Relaxed structures from a DFT study of the aqueous cleavage of the Si-N bond of Si(NH2)2F-NHSiH3 (a cluster model of silicon nitride) by H3PO4; 6 further explicit waters

They can include metastable forms and fragments. Learned potentials proposed many of the starting structures.

The reactants' complex (1 F, 23 H, 3 N, 10 O, 1 P and 2 Si atoms, singlet), relaxed in B3LYP-D4 in a continuum of water:
40
pbc="F F F"
N 2.458 0.33 -0.786
Si 1.461 -0.61 -1.772
N -0.159 0.168 -1.921
F 2.032 -0.47 -3.27
N 1.19 -2.198 -1.286
Si 2.185 -3.275 -0.329
O -1.337 0.778 0.462
P -0.51 1.109 1.702
O 0.75 0.125 1.729
O 0.154 2.536 1.551
O -1.259 1.074 3.002
O -0.133 -2.316 2.158
O -1.385 -1.25 4.38
O -2.066 -1.869 0.217
O 1.436 3.039 -0.652
O -0.468 2.903 -2.629
O -2.565 2.768 -0.925
H 3.441 0.441 -1.036
H -2.185 2.036 -0.375
H -0.593 0.374 -0.972
H -0.144 1.091 -2.407
H 0.623 2.73 0.67
H 3.246 -3.916 -1.148
H 2.835 -2.498 0.749
H 1.308 -4.331 0.22
H -0.837 -0.42 -2.424
H 2.332 0.246 0.226
H -1.39 -0.374 3.912
H -0.838 -2.315 1.469
H 0.799 3.102 -1.402
H -2.319 -1.485 4.488
H -0.61 -2.093 2.992
H 0.371 -2.655 -1.698
H -3.395 2.416 -1.28
H 1.878 2.168 -0.784
H -2.973 -2.02 0.521
H -0.585 3.445 -3.423
H -1.317 2.953 -2.117
H 0.487 -0.842 1.87
H -1.918 -0.897 0.317

The products' complex (1 F, 23 H, 3 N, 10 O, 1 P and 2 Si atoms, singlet), relaxed in B3LYP-D4 in a continuum of water:
40
pbc="F F F"
N -2.288 1 -0.986
Si -1.108 -0.474 -1.419
N -0.021 -1.918 -2.014
F -1.958 -0.618 -2.812
N 2.454 -2.105 -0.433
Si 3.709 -1.283 -1.313
O 1.991 0.963 0.281
P 0.939 1.711 -0.64
O 0.208 0.525 -1.442
O -0.104 2.396 0.222
O 1.677 2.546 -1.629
O -1.532 -1.33 -0.088
O -1.037 1.521 2.558
O 1.128 -0.194 2.452
O -1.554 4.484 -0.789
O -2.99 -0.218 1.823
O 0.077 -2.644 1.738
H -3.222 0.708 -0.681
H -3.142 -0.847 2.544
H 0.327 -1.76 -2.966
H -0.532 -2.806 -2.037
H 2.647 -3.079 -0.196
H 4.705 -0.584 -0.459
H 4.412 -2.328 -2.1
H 3.129 -0.295 -2.252
H 0.829 -2.059 -1.417
H -1.872 1.587 -0.249
H -0.928 5.189 -1.01
H -0.502 -2.282 1.029
H -2.423 1.617 -1.794
H -0.692 1.922 1.713
H 0.346 0.364 2.665
H 2.084 -1.638 0.394
H -0.534 -3.001 2.4
H -0.992 3.752 -0.438
H 1.627 0.503 1.11
H -1.151 2.251 3.184
H -2.124 -0.928 0.614
H 0.761 -1.091 2.257
H -2.343 0.442 2.182

An intermediate (1 F, 23 H, 3 N, 10 O, 1 P and 2 Si atoms, singlet), relaxed in B3LYP-D4 in a continuum of water:
40
pbc="F F F"
N -2.205 -0.655 0.73
Si -1.845 0.209 2.188
N -2.299 1.877 1.333
F -3.017 0.503 3.296
N -1.463 -1.469 3.154
Si 0.178 -2.201 2.887
O -0.837 0.81 -2.915
P 0.096 1.076 -1.654
O 0.061 -0.278 -0.795
O -0.537 2.207 -0.887
O 1.536 1.256 -2.068
O 3.245 -0.69 -2.868
O 0.962 2.687 1.375
O -0.312 -1.392 -4.266
O 1.191 -2.444 -2.236
O 3.183 1.545 0.126
O -0.327 0.682 2.579
H -2.876 -0.245 0.078
H -2.359 -1.662 0.755
H -1.732 2.038 0.474
H -2.136 2.677 1.953
H -2.207 -2.157 2.98
H 1.119 -1.542 3.808
H 0.534 -2.023 1.47
H 0.052 -3.64 3.212
H -3.286 1.927 1.059
H -0.785 -0.443 -0.273
H -1.559 -1.252 4.155
H 3.369 -0.606 -3.825
H 2.626 0.045 -2.622
H 0.441 2.673 0.537
H 1.833 2.327 1.088
H -0.609 -0.008 -3.46
H 0.267 -1.242 -5.029
H 0.762 -1.827 -1.607
H 2.018 -1.963 -2.477
H 3.888 2.169 -0.101
H 2.651 1.447 -0.703
H 0.132 1.461 2.153
H 0.249 -1.878 -3.606

An intermediate (1 F, 23 H, 3 N, 10 O, 1 P and 2 Si atoms, singlet), relaxed in B3LYP-D4 in a continuum of water:
40
pbc="F F F"
N -0.421 -3.192 0.086
Si -0.893 -1.798 -1.207
N -1.319 -0.603 -2.667
F -1.039 -3.022 -2.298
N -2.241 -1.317 -0.258
Si -3.424 -0.043 -0.283
O -0.411 0.264 2.269
P 0.748 -0.812 2.458
O 0.104 -2.125 2.781
O 1.584 -0.335 3.733
O 1.66 -0.799 1.243
O 0.605 -1.111 -1.117
O 2.758 1.527 0.443
O -0.72 2.118 -1.722
O 1.781 1.116 -2.177
O 0.147 2.424 0.914
O 2.902 1.951 3.25
H -0.253 -2.86 1.056
H -1.15 -3.912 0.146
H -0.631 -0.727 -3.418
H -1.267 0.398 -2.405
H -2.315 -1.829 0.622
H -4.616 -0.521 0.458
H -2.949 1.207 0.363
H -3.803 0.278 -1.68
H -2.235 -0.771 -3.094
H 0.432 -3.678 -0.207
H 2.637 1.528 -0.53
H 1.401 0.241 -1.913
H 0.199 1.944 -2.036
H 2.418 0.636 0.721
H -1.015 2.913 -2.192
H 2.934 2.022 2.274
H 2.078 0.525 3.584
H 2.215 0.974 -3.032
H -0.257 2.364 0.017
H 1.107 2.271 0.755
H 2.385 2.719 3.539
H 1.048 -1.062 -0.216
H -0.185 1.097 1.738

An intermediate (1 F, 23 H, 3 N, 10 O, 1 P and 2 Si atoms, singlet), relaxed in B3LYP-D4 in a continuum of water:
40
pbc="F F F"
N 0.667 -0.774 -2.466
Si 1.027 -0.992 -0.581
N -0.685 -1.895 -0.419
F 1.726 -2.502 -0.938
N 1.342 -1.329 1.305
Si 2.527 -0.238 2.121
O 0.471 2.948 -0.52
P -0.554 1.731 -0.646
O -1.683 2.038 0.312
O 0.234 0.478 -0.129
O -0.95 1.522 -2.091
O 2.761 2.31 -1.656
O -1.303 1.403 2.89
O -1.322 -1.26 2.416
O -2.763 -0.595 -2.105
O -3.841 0.383 0.291
O 2.552 -0.179 -0.73
H 0.185 -1.568 -2.898
H 1.541 -0.648 -2.983
H -0.614 -2.9 -0.599
H -1.405 -1.52 -1.064
H 1.665 -2.3 1.405
H 2.336 -0.467 3.574
H 2.229 1.166 1.802
H 3.89 -0.649 1.74
H -1.083 -1.785 0.525
H 0.442 -1.3 1.826
H 0.086 0.07 -2.629
H 2.736 1.358 -1.36
H 2.697 2.281 -2.623
H -2.05 1.765 3.389
H -1.447 1.699 1.95
H 1.343 2.779 -0.994
H -1.479 -1.769 3.225
H -3.287 -0.341 -1.312
H -2.17 0.182 -2.228
H -4.634 0.932 0.204
H -3.084 1.024 0.319
H 3.279 -0.757 -0.998
H -1.38 -0.304 2.677

An intermediate (1 F, 23 H, 3 N, 10 O, 1 P and 2 Si atoms, singlet), relaxed in B3LYP-D4 in a continuum of water:
40
pbc="F F F"
N 2.087 0.663 -0.835
Si 0.969 -0.339 -1.687
N -0.75 0.379 -1.75
F 1.292 0.428 -3.172
N 1.125 -1.897 -2.385
Si 1.393 -2.27 -4.055
O -2.135 0.544 0.841
P -1.218 1.042 1.929
O 0.119 0.312 1.989
O -0.941 2.601 1.782
O -1.984 0.945 3.309
O 0.516 -1.147 -0.044
O -0.492 1.536 5.382
O -1.98 -2.052 0.124
O 0.825 3.094 -0.091
O -2.53 -1.761 -2.575
O 1.792 1.008 3.993
H 2.832 1.078 -1.392
H 2.264 0.221 4.304
H -1.388 -0.289 -2.232
H -1.196 0.554 -0.828
H -0.273 2.814 1.054
H 1.391 -3.752 -4.168
H 0.326 -1.734 -4.938
H 2.695 -1.771 -4.566
H -0.776 1.255 -2.282
H 2.458 0.35 0.06
H -1.436 1.198 4.122
H 0.423 -0.544 0.789
H 0.411 3.434 -0.899
H -0.525 2.478 5.609
H -0.322 -1.692 -0.029
H 1.046 -2.701 -1.765
H 0.408 1.391 4.988
H 1.251 2.234 -0.359
H -2.271 -2.693 0.791
H -2.056 -2.431 -3.089
H -2.427 -2.04 -1.638
H 1.248 0.701 3.221
H -2.173 -1.148 0.492

An intermediate (1 F, 23 H, 3 N, 10 O, 1 P and 2 Si atoms, singlet), relaxed in B3LYP-D4 in a continuum of water:
40
pbc="F F F"
N -2.024 -1.319 0.75
Si -1.3 -0.149 -0.623
N -0.553 0.763 -2.131
F -1.953 -1.211 -1.692
N -2.166 1.224 -0.081
Si -3.115 1.575 1.333
O 1.335 -2.648 -0.498
P 1.36 -1.439 0.393
O 0.24 -0.411 -0.072
O 0.894 -1.892 1.846
O 2.647 -0.655 0.468
O 1.354 2.68 -1.031
O -1.015 -3.968 -0.022
O 3.12 0.638 -1.935
O 2.021 1.772 1.504
O 1.433 -1.291 -3.087
O 0.521 0.286 3.315
H -1.721 -2.294 0.553
H -1.707 -1.112 1.703
H -1.248 1.125 -2.791
H 0.054 1.548 -1.838
H -2.039 2.056 -0.658
H -4.337 0.732 1.396
H -2.347 1.319 2.58
H -3.495 3.003 1.267
H 0.052 0.103 -2.649
H -3.049 -1.354 0.767
H 2.78 2.222 1.905
H 1.562 2.486 -0.085
H 0.737 -1.112 2.464
H -1.422 -4.227 -0.862
H 2.562 1.43 -1.785
H -0.408 0.563 3.295
H 1.483 3.634 -1.14
H 2.374 0.915 1.145
H 3.06 0.163 -1.072
H -0.135 -3.588 -0.27
H 1.368 -1.891 -2.316
H 0.996 0.935 2.743
H 2.082 -0.612 -2.79

An intermediate (1 F, 23 H, 3 N, 10 O, 1 P and 2 Si atoms, singlet), relaxed in B3LYP-D4 in a continuum of water:
40
pbc="F F F"
N -0.572 0.918 2.265
Si 0.976 0.302 1.181
N 1.48 1.951 1.051
F 2.295 -0.222 0.201
N 1.347 -0.894 2.362
Si 2.598 -2.088 2.266
O -2.074 -1.581 0.633
P -1.101 -1.209 -0.54
O -1.785 -0.7 -1.77
O -0.322 -2.547 -0.717
O -0.131 -0.105 -0.035
O 2.279 -0.227 -2.56
O -3.672 0.354 1.273
O -0.049 1.094 -3.136
O 1.308 -2.714 -2.663
O -0.206 3 -1.092
O -2.772 1.782 -0.883
H -1.229 0.16 2.473
H -0.297 1.324 3.166
H 1.225 2.629 1.767
H 2.43 2.127 0.73
H 0.774 -0.948 3.202
H 3.963 -1.504 2.223
H 2.492 -2.915 3.497
H 2.457 -2.989 1.094
H -0.684 0.447 -2.759
H -2.506 0.96 -1.357
H 0.341 -2.616 -1.508
H 2.337 -0.154 -1.586
H -1.114 1.634 1.772
H -2.734 -0.849 0.9
H -4.608 0.124 1.165
H -0.044 1.824 -2.472
H 1.465 0.286 -2.798
H 1.743 -1.812 -2.682
H 2.02 -3.344 -2.472
H 0.367 2.642 -0.372
H -3.466 0.979 0.534
H -3.424 2.214 -1.455
H -1.107 2.665 -0.896

An intermediate (1 F, 23 H, 3 N, 10 O, 1 P and 2 Si atoms, singlet), relaxed in B3LYP-D4 in a continuum of water:
40
pbc="F F F"
N -0.55 -3.117 -0.756
Si -0.151 -1.279 -0.193
N -0.991 -0.711 -1.877
F 1.287 -1.401 -1.117
N 0.488 -1.873 1.34
Si 1.432 -0.988 2.466
O 0.731 2.745 0.76
P -0.36 1.845 0.252
O 0.178 0.368 0.237
O -0.7 2.172 -1.281
O -1.689 1.93 0.975
O -1.91 -1.244 0.479
O 3.041 0.64 -1.718
O -3.572 0.57 -0.403
O 1.332 2.342 -2.92
O 3.328 2.167 0.539
O -2.211 -0.004 2.765
H -1.241 -3.558 -0.141
H -0.908 -3.223 -1.71
H -0.409 -0.984 -2.675
H -1.071 0.316 -1.92
H 0.416 -2.867 1.545
H 2.649 -0.363 1.883
H 0.695 0.101 3.164
H 1.885 -1.948 3.512
H -1.928 -1.086 -2.056
H 0.299 -3.691 -0.71
H 2.012 1.73 -2.522
H -2.608 -0.653 0.049
H 0.102 2.283 -1.886
H 2.444 -0.089 -1.459
H -3.012 1.219 0.1
H -1.506 -0.055 3.428
H -1.943 -0.962 1.446
H 1.75 3.216 -2.936
H -4.422 0.541 0.061
H 3.205 1.144 -0.882
H 3.547 1.588 1.284
H -1.999 0.804 2.224
H 2.359 2.374 0.652

An intermediate (1 F, 23 H, 3 N, 10 O, 1 P and 2 Si atoms, singlet), relaxed in B3LYP-D4 in a continuum of water:
40
pbc="F F F"
N -1.725 0.175 -2.019
Si -0.157 -0.622 -1.266
N -0.925 -2.375 -1.649
F 0.56 -0.693 -2.783
N 1.397 -1.465 -0.468
Si 2.826 -1.785 -1.53
O 1.925 0.809 1.132
P 0.827 1.643 0.476
O 0.488 0.924 -0.925
O -0.506 1.529 1.275
O 1.204 3.072 0.163
O -1.054 -0.719 0.315
O -0.693 1.166 3.928
O 1.262 -0.723 3.268
O -2.451 2.517 -0.436
O -0.562 4.342 -1.43
O -0.275 -2.482 1.98
H -2.553 -0.427 -2.065
H -0.302 4.16 -2.345
H -1.824 -2.526 -1.175
H -0.338 -3.174 -1.386
H 1.165 -2.313 0.066
H 3.871 -2.343 -0.643
H 2.439 -2.776 -2.551
H 3.265 -0.5 -2.101
H -1.1 -2.484 -2.654
H -2.014 1.021 -1.482
H -1.908 3.212 -0.873
H -0.82 -1.468 0.982
H -1.547 0.491 -2.978
H -0.379 1.953 4.396
H 0.607 -0.129 3.7
H 1.71 -0.777 0.26
H 0.302 -1.889 2.547
H -1.858 2.206 0.288
H 1.555 -0.181 2.488
H -0.62 1.39 2.961
H -0.966 0.183 0.839
H -0.958 -2.838 2.568
H 0.13 3.892 -0.871

An intermediate (1 F, 23 H, 3 N, 10 O, 1 P and 2 Si atoms, singlet), relaxed in B3LYP-D4 in a continuum of water:
40
pbc="F F F"
N 2.12 0.758 -0.694
Si 1.067 -0.169 -1.741
N -0.643 0.612 -1.929
F 1.53 0.852 -3.073
N 1.375 -1.577 -2.697
Si 1.305 -3.23 -2.21
O -2.586 -0.464 1.673
P -1.428 0.531 2.005
O -0.068 -0.092 2.072
O -1.495 1.644 0.895
O -1.915 1.145 3.36
O 0.46 -1.169 -0.441
O -0.18 2.711 4.443
O -1.999 -2.087 -0.253
O 0.69 2.848 0.408
O -2.53 -1.409 -2.89
O 1.891 1.4 3.268
H 2.89 1.249 -1.145
H 2.38 0.839 3.889
H -1.301 -0.059 -2.374
H -1.065 0.864 -1.025
H -0.617 2.17 0.73
H 1.784 -4.035 -3.369
H 2.181 -3.554 -1.054
H -0.062 -3.708 -1.88
H -0.633 1.455 -2.51
H 2.455 0.303 0.153
H -1.257 1.798 3.8
H -1.03 -1.839 -0.376
H 0.567 3.517 -0.283
H -0.231 3.616 4.097
H 0.418 -0.766 0.452
H 1.714 -1.409 -3.642
H 0.658 2.329 4.07
H 1.235 2.115 -0.019
H -2.008 -3.019 0.014
H -2.083 -2.05 -3.464
H -2.455 -1.789 -1.985
H 1.259 0.792 2.811
H -2.392 -1.125 0.917

An intermediate (1 F, 23 H, 3 N, 10 O, 1 P and 2 Si atoms, singlet), relaxed in B3LYP-D4 in a continuum of water:
40
pbc="F F F"
N 0.975 -0.782 -1.936
Si 0.968 -1.494 -0.163
N -0.837 -1.829 -0.273
F 1.881 -2.727 -0.71
N 0.989 -2.348 1.578
Si 2.492 -2.076 2.562
O -0.042 4.063 -1.455
P -0.067 2.527 -0.91
O -1.081 2.564 0.222
O 1.349 2.179 -0.453
O -0.493 1.639 -2.088
O -3.138 0.824 0.608
O -0.37 1.6 2.633
O -1.412 -0.868 2.365
O -2.438 -0.205 -1.877
O 0.864 1.95 -4.424
O 1.506 -0.145 0.533
H 1.934 -0.559 -2.227
H 0.428 0.106 -2.032
H -1.031 -2.823 -0.462
H -1.379 -1.274 -0.992
H 0.799 -3.356 1.495
H 2.613 -3.24 3.465
H 2.299 -0.831 3.324
H 3.639 -2.009 1.639
H -1.29 -1.607 0.635
H 0.185 -1.959 2.111
H 0.613 -1.435 -2.64
H -2.414 1.484 0.453
H -2.734 0.176 1.215
H -0.815 2.156 3.29
H -0.601 2.003 1.751
H 0.533 4.177 -2.229
H -1.901 -1.14 3.156
H -2.888 0.096 -1.054
H -1.775 0.517 -2.031
H 1.8 1.978 -4.175
H 0.382 1.846 -3.565
H 1.49 0.79 0.099
H -1.033 0.033 2.562

An intermediate (1 F, 23 H, 3 N, 10 O, 1 P and 2 Si atoms, singlet), relaxed in B3LYP-D4 in a continuum of water:
40
pbc="F F F"
N -0.995 2.094 -0.406
Si -1.334 0.257 0.154
N -1.61 -1.634 0.474
F -2.64 0.223 -0.933
N -2.379 0.751 1.512
Si -1.902 1.282 3.065
O 1.985 0.358 -0.496
P 1.194 -0.467 -1.599
O 1.606 -1.908 -1.629
O 1.559 0.17 -2.986
O -0.297 -0.242 -1.312
O 0.594 -1.997 2.49
O 1.123 2.702 -3.318
O 2.127 3.169 -0.835
O -0.547 -3.61 -1.533
O 2.337 -3.098 0.721
O 0.115 0.336 1.153
H -0.255 2.539 0.144
H -1.837 2.661 -0.281
H -2.606 -1.811 0.629
H -1.309 -2.254 -0.295
H -3.378 0.798 1.317
H -1.025 2.489 3.06
H -3.13 1.642 3.829
H -1.177 0.256 3.868
H -1.122 -1.959 1.317
H -0.719 2.172 -1.388
H 1.435 3.035 -2.438
H 0.985 -1.958 3.375
H 1.266 -2.44 1.909
H 0.196 2.976 -3.394
H 2.2 2.204 -0.675
H 1.328 1.153 -3.118
H 3.039 3.495 -0.842
H 0.247 -3.035 -1.644
H -0.988 -3.593 -2.395
H 2.193 -4.048 0.595
H 2.086 -2.684 -0.142
H 0.292 -0.45 1.723
H 1.342 0.423 0.323
